Relaxed surfaces of RbTa2Hf4N9 (P-1)

Miller indices refer to the conventional cell with roughly a = 5.6 Å, b = 5.6 Å, c = 10.2 Å, alpha = 74.3°, beta = 90.1°, gamma = 120.1°. A slab's termination, or an adsorbate's site, needn't be the most stable one. Unless it was free, the lattice is the bulk crystal's, which may come from another functional.

A (001) slab (16 Hf, 36 N, 4 Rb and 8 Ta atoms), relaxed in r2SCAN:
64
Lattice="5.5549 0 0 0.0131 9.6213 0 0 0 35.3116" pbc="T T F"
Rb 5.552 6.469 8.255
N 4.6 1.543 10.486
N 1.823 3.295 10.502
N 4.723 4.852 10.492
N 1.808 6.363 10.499
N 4.616 8.06 10.496
N 1.947 9.61 10.509
Ta 3.717 0.014 11.29
Hf 0.938 1.607 11.339
Hf 3.722 3.214 11.341
Ta 0.943 4.806 11.345
Hf 3.689 6.424 11.422
Hf 0.939 8.037 11.426
N 5.541 0.015 12.789
N 2.813 1.598 12.781
N 0.01 3.227 12.783
N 2.764 4.831 12.796
N 0.02 6.415 12.831
N 2.788 8.012 12.818
Hf 1.867 0.009 14.209
Hf 1.858 3.209 14.198
Hf 4.65 4.814 14.222
Hf 4.636 8.016 14.234
Ta 4.628 1.61 14.258
Ta 1.854 6.426 14.303
N 3.754 0.079 15.101
N 0.849 1.603 15.081
N 3.741 3.151 15.087
N 0.985 4.872 15.112
N 3.633 6.406 15.118
N 0.973 7.977 15.114
Rb 0.012 0.043 17.652
Rb 2.791 4.786 17.659
N 4.618 1.677 20.224
N 1.954 3.226 20.23
N 4.604 4.749 20.211
N 1.843 6.473 20.198
N 4.738 8.044 20.194
N 1.831 9.578 20.2
Ta 0.963 8.024 21.008
Hf 3.708 0.014 21.089
Hf 0.945 1.62 21.114
Ta 3.73 3.219 21.054
Hf 0.937 4.82 21.102
Hf 3.736 6.434 21.078
N 2.793 1.602 22.529
N 5.545 3.231 22.531
N 2.818 4.814 22.523
N 0.029 6.438 22.494
N 2.797 8.035 22.481
N 0.052 9.619 22.515
Hf 1.877 6.413 23.886
Hf 4.683 8.026 23.889
Ta 1.86 0.022 23.966
Hf 4.636 1.615 23.971
Hf 1.865 3.221 23.972
Ta 4.641 4.815 24.022
N 0.981 1.534 24.809
N 3.758 3.286 24.826
N 0.869 4.84 24.803
N 3.755 6.391 24.816
N 1.008 8.087 24.812
N 3.648 9.598 24.819
Rb 2.819 7.981 27.056

A (001) slab (8 Hf, 18 N, 2 Rb and 4 Ta atoms), relaxed in r2SCAN with the first 13 atoms held:
32
Lattice="5.5516 0 0 2.7726 4.8135 0 0 0 32.7655" pbc="T T F"
N 1.912 0.008 12.558
N 4.592 1.536 12.557
N 7.368 3.291 12.564
Rb 5.549 0.013 15.11
N 3.634 0.018 17.661
N 0.951 1.548 17.656
N 3.726 3.304 17.663
Ta 1.853 0.024 18.481
Hf 4.617 1.63 18.546
Hf 7.39 3.217 18.546
N 5.565 0.029 19.97
N 2.753 1.61 19.955
N 5.545 3.226 19.963
N 6.511 1.685 7.993
N 3.617 3.22 7.991
N 6.508 4.756 7.981
Hf 1.848 0.012 8.798
Hf 4.619 1.611 8.798
Ta 7.394 3.227 8.767
N 5.53 0.001 10.272
N 2.779 1.602 10.279
N 5.563 3.232 10.278
Hf 6.48 1.618 11.645
Hf 3.7 3.21 11.646
Ta 3.693 0.005 11.719
Hf 3.701 0.009 21.36
Ta 6.461 1.617 21.431
Hf 3.701 3.24 21.36
N 1.817 0.095 22.274
N 4.68 1.622 22.269
N 1.814 3.147 22.267
Rb 2.783 1.63 24.657
